Relaxed structures: P42/mnm TiO2(100) on Cmc21 Mg2PN3(100)

2 cells of TiO2(100) on 1 of Mg2PN3(100), with [010] along [001]; the film is strained by +2.2% and −4.7% in the plane and +1.1% along its normal. The learned potential PET-MAD placed the film on the substrate, for up to three pairs of terminations. DFT then relaxed up to 6 Å on each side of the interface, with the rest of the substrate held and the rest of the film rigid, and the same atoms of each slab alone.

The interface (16 Mg, 24 N, 32 O, 8 P and 16 Ti atoms), relaxed in r2SCAN+rVV10:
96
Lattice="4.6866 0 0 0 5.6369 0 0 0 51.2" pbc="T T F"
Mg 2.381 1.897 6.654
Mg 0.037 3.744 6.655
N 4.471 1.73 6.758
N 2.129 3.909 6.759
N 1.771 0.615 8.149
P 0.104 0.933 8.125
P 2.447 4.706 8.127
N 4.113 5.025 8.15
N 4.456 1.713 9.514
N 2.111 3.925 9.514
Mg 2.335 1.876 9.743
Mg 4.677 3.761 9.741
Mg 4.679 0.936 11.416
Mg 2.336 4.701 11.416
N 2.107 1.11 11.639
N 4.45 4.527 11.639
P 2.444 1.905 13.002
N 4.107 2.199 13.002
N 1.763 3.438 13.002
P 0.101 3.732 13.002
N 2.107 1.11 14.364
N 4.45 4.527 14.364
Mg 4.679 0.936 14.587
Mg 2.336 4.701 14.587
Mg 2.336 1.882 16.266
Mg 4.679 3.755 16.266
N 4.45 1.709 16.488
N 2.107 3.928 16.488
N 1.763 0.62 17.851
P 0.101 0.913 17.851
P 2.444 4.724 17.851
N 4.107 5.017 17.851
N 4.45 1.709 19.214
N 2.107 3.928 19.214
Mg 2.332 1.884 19.421
Mg 4.674 3.754 19.443
Mg 4.664 0.927 21.127
Mg 2.324 4.681 21.152
N 2.115 1.109 21.303
N 4.457 4.501 21.358
P 2.413 1.86 22.712
N 4.078 2.18 22.734
N 1.759 3.402 22.739
P 0.099 3.722 22.752
N 2.019 0.986 23.991
N 4.485 4.521 24.103
Mg 4.635 0.924 24.308
Mg 2.358 4.614 24.399
O 3.765 1.342 26.15
O 2.94 4.213 26.404
Ti 3.74 2.805 27.334
Ti 3.775 5.58 27.428
O 0.206 4.172 28.027
O 0.085 1.377 28.335
O 2.432 2.736 28.641
O 2.429 5.622 28.672
Ti 1.418 1.365 29.645
Ti 1.518 4.175 29.662
O 0.565 5.547 30.549
O 0.573 2.811 30.56
O 2.922 1.362 31.021
O 2.921 4.178 30.98
Ti 3.812 2.767 31.957
Ti 3.812 5.585 31.957
O 0.026 1.361 32.893
O 0.026 4.179 32.893
O 2.367 2.774 33.34
O 2.367 5.593 33.34
Ti 1.468 1.36 34.275
Ti 1.468 4.178 34.275
O 0.573 2.766 35.214
O 0.573 5.585 35.214
O 2.919 1.354 35.658
O 2.919 4.173 35.658
Ti 3.812 2.767 36.596
Ti 3.812 5.585 36.596
O 0.026 1.361 37.531
O 0.026 4.179 37.531
O 2.367 2.774 37.979
O 2.367 5.593 37.979
Ti 1.468 1.36 38.914
Ti 1.468 4.178 38.914
O 0.609 2.772 39.85
O 0.609 5.59 39.85
O 2.952 1.363 40.324
O 2.952 4.181 40.324
Ti 3.785 2.772 41.264
Ti 3.785 5.591 41.264
O 0.141 1.362 42.145
O 0.141 4.181 42.145
O 2.599 2.772 42.713
O 2.599 5.591 42.713
Ti 1.4 1.359 43.497
Ti 1.4 4.178 43.497
O 0.918 2.771 44.539
O 0.918 5.589 44.539

The strained slab of P42/mnm TiO2(100) alone (32 O and 16 Ti atoms), relaxed in r2SCAN+rVV10:
48
Lattice="4.6866 0 0 0 5.6369 0 0 0 32" pbc="T T F"
O 3.253 1.355 6.896
O 3.252 4.173 6.897
Ti 3.735 2.764 7.936
Ti 3.735 5.582 7.936
O 0.243 1.355 8.725
O 0.243 4.174 8.724
O 2.48 2.764 9.298
O 2.48 5.583 9.298
Ti 1.436 1.355 10.174
Ti 1.438 4.174 10.172
O 0.59 2.765 11.109
O 0.59 5.583 11.109
O 2.934 1.355 11.589
O 2.934 4.174 11.59
Ti 3.803 2.762 12.521
Ti 3.803 5.58 12.521
O 0.017 1.356 13.457
O 0.017 4.174 13.457
O 2.358 2.769 13.904
O 2.358 5.587 13.904
Ti 1.459 1.355 14.839
Ti 1.459 4.173 14.839
O 0.564 2.761 15.777
O 0.564 5.58 15.777
O 2.91 1.349 16.222
O 2.91 4.168 16.222
Ti 3.803 2.762 17.159
Ti 3.803 5.58 17.159
O 0.017 1.356 18.095
O 0.017 4.174 18.095
O 2.358 2.769 18.542
O 2.358 5.587 18.542
Ti 1.459 1.355 19.477
Ti 1.459 4.173 19.477
O 0.6 2.767 20.414
O 0.6 5.585 20.414
O 2.943 1.358 20.887
O 2.943 4.176 20.887
Ti 3.776 2.767 21.827
Ti 3.776 5.586 21.827
O 0.132 1.357 22.708
O 0.132 4.176 22.708
O 2.59 2.767 23.276
O 2.59 5.586 23.276
Ti 1.391 1.354 24.061
Ti 1.391 4.173 24.061
O 0.909 2.766 25.102
O 0.909 5.584 25.102
